Relaxed point defects in WN4Si2 (R3m)

Each is one defect in a periodic cell, named by the atoms that it adds and removes. Nearby atoms may have rearranged, and its site needn't be the most stable one. Unless it was free, the lattice is the bulk crystal's, which may come from another functional.

C in place of one N atom (CN99Si50W25, charge -1), loosely relaxed in r2SCAN+rVV10:
175
Lattice="-7.2336 -4.1763 9.9418 0 8.3527 9.9418 -7.2336 4.1763 -9.9418" pbc="T T T"
Si -8.681 3.342 -6.951
Si -5.788 3.342 -6.951
Si -7.235 5.848 -6.951
N -8.696 3.333 -3.532
N -5.773 3.333 -3.532
N -7.234 5.864 -3.532
Si -11.573 1.671 -2.99
Si -8.681 1.679 -2.991
Si -5.787 1.68 -2.992
Si -2.894 1.672 -2.99
Si -10.12 4.172 -2.992
Si -7.234 4.177 -3.016
Si -4.347 4.172 -2.992
Si -8.673 6.679 -2.991
Si -5.794 6.679 -2.992
Si -7.234 9.188 -2.99
N -11.579 1.668 -1.258
N -8.685 1.668 -1.26
N -5.78 1.668 -1.26
N -2.887 1.668 -1.258
N -10.133 4.174 -1.26
N -4.334 4.175 -1.261
N -8.68 6.69 -1.26
N -5.786 6.689 -1.261
N -7.233 9.196 -1.258
C -7.233 4.178 -1.243
W -11.575 0 -0.001
W -8.681 0.002 -0.002
W -5.786 0.001 -0.002
W -2.892 0 -0.001
W 0 0.001 0
W -10.131 2.503 -0.004
W -7.232 2.506 0
W -4.334 2.504 -0.005
W -8.682 5.014 0
W -5.786 5.012 0
W -7.232 7.526 -0.004
W -4.341 7.52 -0.002
N -11.578 1.669 1.254
N -8.695 1.668 1.253
N -5.771 1.668 1.253
N -2.889 1.669 1.254
N -10.138 4.166 1.253
N -7.234 4.178 1.262
N -4.328 4.166 1.253
N -8.675 6.699 1.253
N -5.791 6.698 1.253
N -7.234 9.194 1.254
Si -10.129 -0.834 2.987
Si -7.234 -0.833 2.984
Si -4.34 -0.834 2.987
Si -11.575 1.671 2.987
Si -8.683 1.672 2.98
Si -5.786 1.672 2.98
Si -2.894 1.671 2.988
Si -13.021 4.176 2.987
Si -10.128 4.175 2.98
Si -7.234 4.177 2.986
Si -4.341 4.175 2.98
Si -1.448 4.176 2.987
Si -11.573 6.682 2.984
Si -8.679 6.684 2.98
Si -5.789 6.684 2.98
Si -2.896 6.682 2.984
Si -10.127 9.189 2.987
Si -7.234 9.189 2.988
Si -4.342 9.189 2.987
N -13.022 0.835 3.478
N -10.13 0.835 3.48
N -7.235 0.837 3.474
N -4.34 0.835 3.48
N -1.448 0.835 3.478
N -11.577 3.34 3.48
N -8.684 3.34 3.48
N -5.786 3.34 3.481
N -2.893 3.341 3.481
N -10.127 5.847 3.474
N -7.235 5.85 3.481
N -4.342 5.847 3.475
N -8.682 8.355 3.48
N -5.788 8.355 3.481
N -7.235 10.859 3.478
N -10.123 -0.836 6.456
N -7.234 -0.835 6.458
N -4.345 -0.836 6.457
N -11.574 1.671 6.457
N -8.681 1.671 6.461
N -5.787 1.671 6.461
N -2.894 1.671 6.458
N -13.02 4.181 6.456
N -10.128 4.177 6.461
N -7.234 4.177 6.462
N -4.34 4.177 6.461
N -1.448 4.181 6.457
N -11.575 6.683 6.458
N -8.681 6.683 6.462
N -5.787 6.683 6.461
N -2.893 6.683 6.458
N -10.131 9.185 6.457
N -7.234 9.188 6.458
N -4.338 9.185 6.456
Si -7.234 -2.505 6.953
Si -8.682 -0.001 6.954
Si -5.786 -0.001 6.955
Si -10.131 2.504 6.956
Si -7.234 2.506 6.955
Si -4.336 2.504 6.956
Si -11.576 5.012 6.954
Si -8.681 5.013 6.955
Si -5.786 5.013 6.955
Si -2.892 5.012 6.955
Si -13.021 7.518 6.954
Si -10.128 7.52 6.955
Si -7.234 7.523 6.956
Si -4.34 7.52 6.954
Si -1.447 7.518 6.953
N -7.234 -2.506 8.685
N -8.677 0 8.686
N -5.789 0 8.686
N -10.125 2.508 8.687
N -7.233 2.507 8.687
N -4.341 2.508 8.687
N -11.573 5.016 8.686
N -8.68 5.013 8.687
N -5.787 5.012 8.687
N -2.893 5.016 8.686
N -13.021 7.519 8.686
N -10.129 7.517 8.686
N -7.233 7.516 8.687
N -4.337 7.517 8.686
N -1.445 7.519 8.685
W -8.679 -1.67 9.94
W -5.788 -1.67 9.94
W -10.126 0.835 9.94
W -7.233 0.836 9.941
W -4.34 0.836 9.94
W -8.681 3.341 9.941
W -5.786 3.341 9.941
W -2.893 3.342 9.94
W -13.02 5.849 9.94
W -10.128 5.848 9.941
W -7.233 5.849 9.941
W -4.339 5.848 9.941
W -1.447 5.85 9.941
N -7.234 -2.506 11.197
N -8.678 0 11.195
N -5.788 0 11.195
N -10.126 2.507 11.194
N -7.233 2.507 11.194
N -4.341 2.508 11.194
N -11.574 5.014 11.195
N -8.68 5.013 11.194
N -5.787 5.012 11.195
N -2.893 5.014 11.195
N -13.021 7.519 11.197
N -10.128 7.518 11.195
N -7.234 7.517 11.194
N -4.338 7.518 11.195
N -1.446 7.519 11.197
Si -7.234 2.505 12.928
Si -8.682 5.012 12.927
Si -5.787 5.012 12.928
N -7.235 -0.834 13.418
N -8.682 1.671 13.418
N -5.788 1.671 13.418
N -10.128 4.176 13.418
N -7.235 4.177 13.418
N -4.341 4.176 13.418
N -11.574 6.682 13.418
N -8.681 6.683 13.418
N -5.788 6.682 13.418
N -2.896 6.682 13.418
N -7.234 2.508 16.398
N -8.679 5.011 16.398
N -5.789 5.011 16.398
